Relaxed structures: P21/m Zn3Mo2O9(101) on Pnnm PtO2(110)

1 cell of Zn3Mo2O9(101) on 5 of PtO2(110), with [010] along [1-11]; the film is strained by +3.1% and +0.3% in the plane and −1.8% along its normal. The learned potential PET-MAD placed the film on the substrate, for up to three pairs of terminations. DFT then relaxed up to 6 Å on each side of the interface, with the rest of the substrate held and the rest of the film rigid, and the same atoms of each slab alone.

The interface (20 Mo, 230 O, 70 Pt and 30 Zn atoms), relaxed in r2SCAN+rVV10:
350
Lattice="3.1543 6.3826 0 -12.6173 6.3826 0 0 0 56" pbc="T T F"
O -3.157 3.169 6.939
O -0.003 3.169 6.939
O -9.466 9.551 6.939
O -6.312 9.551 6.939
O -3.157 9.551 6.939
O -7.887 5.237 7.86
O -4.733 5.237 7.86
O -1.579 5.237 7.86
O 1.576 5.237 7.86
O -7.887 11.62 7.86
Pt -0.003 0.066 8.135
O -1.58 1.287 8.144
Pt -4.735 3.268 8.137
Pt -1.581 3.268 8.137
Pt 1.574 3.268 8.137
Pt -9.466 6.449 8.135
Pt -6.312 6.449 8.135
Pt -3.157 6.449 8.135
Pt -0.003 6.449 8.135
O -11.043 7.67 8.144
O -7.889 7.67 8.144
O -4.735 7.67 8.144
O -1.58 7.67 8.144
Pt -7.889 9.65 8.137
Pt -4.735 9.65 8.137
O -6.311 3.429 9.392
O -3.157 3.429 9.392
O -0.003 3.429 9.392
O -9.466 9.812 9.392
O -6.311 9.812 9.392
O -9.463 6.037 10.13
O -6.309 6.037 10.13
O -3.154 6.037 10.13
O 0 6.037 10.13
O -9.463 12.42 10.13
O -1.578 1.908 11.026
O -11.041 8.29 11.026
O -7.886 8.29 11.026
O -4.732 8.29 11.026
O -1.578 8.29 11.026
Pt -3.155 3.126 11.346
Pt -0.001 3.126 11.346
Pt -11.041 6.321 11.348
Pt -7.886 6.321 11.348
Pt -4.732 6.321 11.348
Pt -1.578 6.321 11.348
Pt 1.577 6.321 11.348
Pt -9.464 9.508 11.346
Pt -6.31 9.508 11.346
Pt -3.155 9.508 11.346
O -7.887 4.341 11.655
O -4.733 4.341 11.655
O -1.579 4.341 11.655
O 1.576 4.341 11.655
O -7.887 10.723 11.655
O 0 0.242 12.559
O -9.463 6.625 12.559
O -6.309 6.625 12.559
O -3.154 6.625 12.559
O 0 6.625 12.559
O -3.154 2.8 13.328
O 0 2.8 13.328
O -9.463 9.182 13.328
O -6.309 9.182 13.328
O -3.154 9.182 13.328
O -7.886 5.104 14.22
O -4.732 5.104 14.22
O -1.577 5.104 14.22
O 1.577 5.104 14.22
O -7.886 11.486 14.22
Pt -4.731 3.125 14.539
Pt -1.577 3.125 14.539
Pt -9.463 6.316 14.539
Pt -6.309 6.316 14.539
Pt -3.154 6.316 14.539
Pt 0 6.316 14.539
Pt -11.04 9.508 14.539
Pt -7.886 9.508 14.539
Pt -4.732 9.508 14.539
Pt -9.463 12.699 14.539
O -1.577 1.146 14.858
O -11.04 7.529 14.858
O -7.886 7.529 14.858
O -4.732 7.529 14.858
O -1.577 7.529 14.858
O -6.309 3.45 15.75
O -3.154 3.45 15.75
O 0 3.45 15.75
O -9.463 9.833 15.75
O -6.309 9.833 15.75
O -9.463 6.008 16.52
O -6.309 6.008 16.52
O -3.154 6.008 16.52
O 0 6.008 16.52
O -9.463 12.39 16.52
O -1.577 1.929 17.412
O -11.04 8.312 17.412
O -7.886 8.312 17.412
O -4.732 8.312 17.412
O -1.577 8.312 17.412
Pt -3.154 3.142 17.731
Pt 0 3.142 17.731
Pt -11.04 6.333 17.731
Pt -7.886 6.333 17.731
Pt -4.732 6.333 17.731
Pt -1.577 6.333 17.731
Pt 1.577 6.333 17.731
Pt -9.463 9.524 17.731
Pt -6.309 9.524 17.731
Pt -3.154 9.524 17.731
O -7.886 4.354 18.049
O -4.732 4.354 18.049
O -1.577 4.354 18.049
O 1.577 4.354 18.049
O -7.886 10.737 18.049
O 0 0.276 18.942
O -9.463 6.658 18.942
O -6.309 6.658 18.942
O -3.154 6.658 18.942
O 0 6.658 18.942
O -3.154 2.833 19.711
O 0 2.833 19.711
O -9.463 9.216 19.711
O -6.309 9.216 19.711
O -3.154 9.216 19.711
O -7.886 5.137 20.603
O -4.732 5.137 20.603
O -1.577 5.137 20.603
O 1.577 5.137 20.603
O -7.886 11.519 20.603
Pt -4.732 3.158 20.922
Pt -1.577 3.158 20.922
Pt -9.463 6.349 20.922
Pt -6.309 6.349 20.922
Pt -3.154 6.349 20.922
Pt 0 6.349 20.922
Pt -11.04 9.541 20.922
Pt -7.886 9.541 20.922
Pt -4.731 9.541 20.922
Pt -9.463 12.732 20.922
O -1.577 1.179 21.241
O -11.04 7.562 21.241
O -7.886 7.562 21.241
O -4.732 7.562 21.241
O -1.577 7.562 21.241
O -6.309 3.483 22.133
O -3.154 3.483 22.133
O 0 3.483 22.133
O -9.463 9.866 22.133
O -6.309 9.866 22.133
O -9.463 6.041 22.902
O -6.309 6.041 22.902
O -3.154 6.041 22.902
O 0 6.041 22.902
O -9.463 12.423 22.902
O -1.585 1.935 23.809
O -11.048 8.326 23.793
O -7.883 8.321 23.798
O -4.727 8.312 23.797
O -1.578 8.313 23.805
Pt -3.159 3.145 24.12
Pt -0.007 3.147 24.114
Pt -11.039 6.348 24.099
Pt -7.883 6.343 24.113
Pt -4.73 6.329 24.118
Pt -1.579 6.331 24.12
Pt 1.573 6.338 24.121
Pt -9.465 9.534 24.095
Pt -6.3 9.528 24.091
Pt -3.151 9.525 24.112
O -7.881 4.357 24.399
O -4.732 4.355 24.433
O -1.582 4.356 24.43
O 1.576 4.358 24.418
O -7.879 10.743 24.383
O 0.003 0.252 25.315
O -3.157 6.624 25.304
O -9.467 6.678 25.291
O -6.293 6.619 25.358
O -0.011 6.633 25.364
O -6.282 9.232 26.035
O -3.171 2.841 26.092
O -0.014 2.817 26.076
O -9.468 9.205 26.051
O -3.135 9.173 26.079
O -7.845 5.108 26.926
O -7.89 11.49 26.888
O -4.746 5.123 27.038
O -1.577 5.11 27.014
O 1.584 5.1 26.996
Pt -9.461 6.263 27.242
Pt -7.893 9.548 27.214
Pt -4.75 3.139 27.33
Pt -1.591 3.14 27.288
Pt -3.15 6.346 27.323
Pt 0.006 6.3 27.346
Pt -11.018 9.499 27.284
Pt -4.692 9.532 27.268
Pt -9.446 12.706 27.274
Pt -6.3 6.341 27.352
O -11.01 7.513 27.622
O -7.914 7.555 27.615
O -1.571 1.146 27.698
O -1.581 7.531 27.713
O -4.701 7.556 27.705
O -6.306 9.711 28.436
O -0.01 3.249 28.495
O -6.325 3.333 28.533
O -3.174 3.417 28.548
O -9.414 9.626 28.499
O -9.367 5.843 29.158
O -9.436 12.535 29.262
O 0.155 6 29.42
O -6.503 6.386 29.403
Zn -8.23 7.766 29.615
Zn -0.594 3.938 30.168
Mo 1.725 6.656 30.174
Mo -6.404 10.686 30.294
O -1.592 1.994 30.439
Zn -3.47 3.213 30.551
O -7.215 9.119 30.588
O -1.731 8.348 30.656
O -9.707 7.874 30.769
O -7.91 4.101 30.853
Zn -2.053 6.566 30.915
O -2.143 4.668 31.031
Mo -5.649 6.244 31.03
O -4.176 7.221 31.033
O 0.949 3.501 31.168
O -5.082 4.601 31.241
Zn -3.306 9.242 31.167
O -7.28 11.6 31.52
O 2.067 6.007 31.753
Mo -10.542 8.799 31.966
O -6.676 6.709 32.365
Zn -8.815 11.864 32.617
O -3.106 2.693 32.895
O -1.236 6.453 32.859
O -9.382 9.806 32.886
Zn -2.001 4.442 33.032
O -11.298 7.543 32.952
O -3.857 9.381 33.174
O -0.366 3.658 33.759
Mo -0.414 7.675 33.876
O -8.422 5.319 34.278
Zn -7.2 7.095 34.349
O -6.534 9.095 34.269
Mo -4.967 9.942 34.406
O -3.13 5.059 34.513
O 1.026 6.942 34.548
O -8.431 11.709 34.511
Zn -10.177 6.602 34.858
Zn -8.607 9.798 34.858
O -5.617 6.263 35.166
O -8.777 7.885 35.205
O -1.464 8.149 35.203
Mo 0.376 3.267 35.313
O 0.661 1.522 35.431
O 1.949 4.098 35.447
Zn 2.61 6.116 35.37
Mo -4.162 5.554 35.846
O -4.23 9.577 35.971
O -0.728 3.785 36.575
Zn -2.599 8.755 36.655
O -4.613 4.176 36.874
O -9.782 6.016 36.94
O -3.309 6.728 36.88
O -7.927 9.845 36.935
O 2.11 6.4 37.243
Zn -8.636 7.818 37.158
O -7.008 6.997 37.846
Mo -7.074 11.018 37.968
O -2.438 2.283 38.379
Zn -1.229 4.074 38.446
O -0.567 6.087 38.368
Mo 1.005 6.921 38.503
O -9.775 8.421 38.61
O -2.459 8.688 38.608
O -5.619 10.304 38.645
Zn -4.205 3.581 38.954
Zn -2.635 6.777 38.954
O 0.355 3.243 39.263
O -2.805 4.864 39.302
O -8.11 11.511 39.3
Mo -6.27 6.629 39.41
O -5.985 4.884 39.528
O -4.697 7.46 39.544
Zn -4.036 9.478 39.467
Mo -10.807 8.915 39.943
O 1.741 6.556 40.067
O -7.374 7.147 40.672
Zn -9.244 12.117 40.752
O -3.81 2.995 41.037
O -1.955 6.824 41.031
O -11.259 7.538 40.971
O -9.955 10.089 40.977
Zn -2.665 4.797 41.254
O -4.535 9.762 41.34
O -1.036 3.976 41.943
Mo -1.102 7.998 42.065
O -9.084 5.645 42.476
Zn -7.874 7.436 42.542
O -7.213 9.449 42.465
Mo -5.641 10.283 42.599
O -3.804 5.4 42.706
O 0.352 7.283 42.742
O -9.105 12.05 42.705
Zn -10.851 6.943 43.051
Zn -9.28 10.139 43.051
O -6.291 6.604 43.359
O -9.451 8.226 43.399
O -2.138 8.49 43.396
Mo -0.298 3.608 43.507
O -0.013 1.863 43.625
O 1.275 4.439 43.641
Zn 1.936 6.457 43.563
Mo -4.845 5.894 44.022
O -4.906 9.907 44.168
O -1.398 4.157 44.752
Zn -3.257 9.078 44.832
O -5.311 4.495 45.013
O -4.044 7.118 45.031
O -10.377 6.319 45.108
O -8.496 10.133 45.089
O 1.388 6.766 45.43
Zn -9.316 8.166 45.391
O -7.705 7.348 46.135
Mo -7.696 11.33 46.123
O -3.184 2.68 46.546
O -1.301 6.5 46.522
Zn -1.942 4.444 46.658
Mo 0.262 7.32 46.662
O -10.496 8.77 46.822
O -3.041 8.974 46.8
Zn -4.901 4.046 47.045
Zn -3.422 7.06 47.049
O -6.309 10.624 46.964
O -8.83 11.889 47.318
O -3.511 5.23 47.42
Zn -4.679 9.794 47.384
O -0.366 3.627 47.452
O -6.683 5.115 47.748
Mo -6.903 6.93 47.662
O -5.323 7.852 47.77
Mo 1.078 2.904 48.154
O 0.95 6.954 48.251
Zn 2.613 6.117 48.693
O -7.922 7.428 48.913
O 0.538 1.456 49.054
O 1.897 4.208 49.061

The strained slab of P21/m Zn3Mo2O9(101) alone (20 Mo, 90 O and 30 Zn atoms), relaxed in r2SCAN+rVV10:
140
Lattice="3.1543 6.3826 0 -12.6173 6.3826 0 0 0 33.6" pbc="T T F"
O -8.995 5.701 6.713
O -7.198 9.34 6.701
O 2.648 6.115 6.847
Zn -7.904 7.426 7.05
O -6.242 6.588 7.501
Mo -6.373 10.636 7.617
O -1.767 2.039 8.011
O 0.04 5.695 7.982
Mo 1.62 6.609 8.095
O -1.786 8.312 8.319
O -4.931 9.913 8.323
Zn -0.608 3.748 8.369
O -9.054 8.019 8.46
Zn -3.541 3.102 8.706
Zn -1.871 6.485 8.701
O 1.028 2.908 8.76
O -2.248 4.564 8.946
O -7.42 11.153 8.946
Mo -5.553 6.223 9.09
Zn -3.345 9.098 9.096
O -5.253 4.481 9.214
O -3.984 7.033 9.237
O 2.408 6.194 9.629
Mo -10.211 8.593 9.626
O -6.668 6.774 10.332
Zn -8.597 11.761 10.372
O -10.694 7.23 10.649
O -3.146 2.659 10.736
O -1.256 6.431 10.715
O -9.423 9.791 10.668
Zn -2.041 4.463 10.918
O -3.902 9.383 10.999
O -0.388 3.633 11.588
Mo -0.446 7.642 11.735
O -8.452 5.298 12.129
O -6.577 9.116 12.123
Zn -7.228 7.082 12.193
Mo -4.995 9.929 12.25
O -3.157 5.047 12.357
O 0.999 6.93 12.393
O -8.458 11.696 12.356
Zn -10.204 6.589 12.702
Zn -8.634 9.785 12.702
O -5.644 6.251 13.01
O -8.804 7.872 13.049
O -1.491 8.136 13.047
Mo 0.348 3.254 13.157
Zn 2.582 6.103 13.214
O 0.633 1.51 13.275
O 1.922 4.085 13.292
Mo -4.189 5.541 13.69
O -4.258 9.564 13.815
O -0.756 3.772 14.419
Zn -2.626 8.743 14.499
O -4.64 4.163 14.718
O -3.337 6.715 14.724
O -9.81 6.003 14.784
O -7.954 9.832 14.779
Zn -8.664 7.805 15.002
O 2.083 6.387 15.087
O -7.035 6.984 15.69
Mo -7.102 11.006 15.812
O -2.465 2.27 16.223
O -0.594 6.074 16.212
Zn -1.256 4.061 16.29
Mo 0.977 6.908 16.347
O -9.803 8.409 16.454
O -2.487 8.675 16.452
O -5.647 10.291 16.489
Zn -4.233 3.568 16.799
Zn -2.662 6.764 16.799
O 0.327 3.23 17.107
O -2.833 4.851 17.146
O -8.137 11.498 17.144
Mo -6.297 6.616 17.254
Zn -4.064 9.465 17.311
O -6.013 4.871 17.372
O -4.724 7.447 17.388
Mo -10.835 8.903 17.787
O 1.714 6.543 17.911
O -7.401 7.134 18.516
Zn -9.272 12.104 18.596
O -11.286 7.525 18.815
O -9.982 10.077 18.821
O -3.838 2.982 18.881
O -1.983 6.811 18.875
Zn -2.692 4.785 19.099
O -4.563 9.749 19.184
O -1.063 3.963 19.787
Mo -1.13 7.985 19.909
O -9.111 5.632 20.32
O -7.24 9.436 20.309
Zn -7.902 7.423 20.386
Mo -5.668 10.27 20.444
O -9.132 12.037 20.549
O -3.831 5.388 20.551
O 0.325 7.271 20.586
Zn -10.879 6.93 20.895
Zn -9.308 10.126 20.895
O -6.318 6.592 21.204
O -9.478 8.213 21.243
O -2.165 8.477 21.241
Mo -0.326 3.595 21.351
Zn 1.908 6.444 21.407
O -0.041 1.85 21.469
O 1.248 4.426 21.485
Mo -4.873 5.881 21.866
O -4.933 9.894 22.012
O -1.425 4.144 22.596
Zn -3.285 9.066 22.676
O -5.338 4.482 22.857
O -4.072 7.105 22.875
O -8.524 10.12 22.933
O -10.404 6.307 22.952
Zn -9.343 8.154 23.235
O 1.36 6.753 23.274
O -7.732 7.335 23.979
Mo -7.723 11.317 23.967
O -3.211 2.668 24.391
O -1.329 6.487 24.367
Zn -1.969 4.431 24.502
Mo 0.234 7.307 24.506
O -3.069 8.962 24.644
O -10.523 8.757 24.666
O -6.336 10.611 24.809
Zn -4.928 4.034 24.889
Zn -3.45 7.047 24.893
Zn -4.706 9.781 25.228
O -8.857 11.876 25.162
O -0.394 3.614 25.296
O -3.538 5.218 25.264
Mo -6.931 6.918 25.506
O -6.711 5.103 25.592
O -5.351 7.839 25.614
Mo 1.05 2.891 25.998
O 0.923 6.941 26.095
Zn 2.585 6.105 26.537
O -7.95 7.416 26.757
O 0.511 1.443 26.898
O 1.87 4.196 26.905
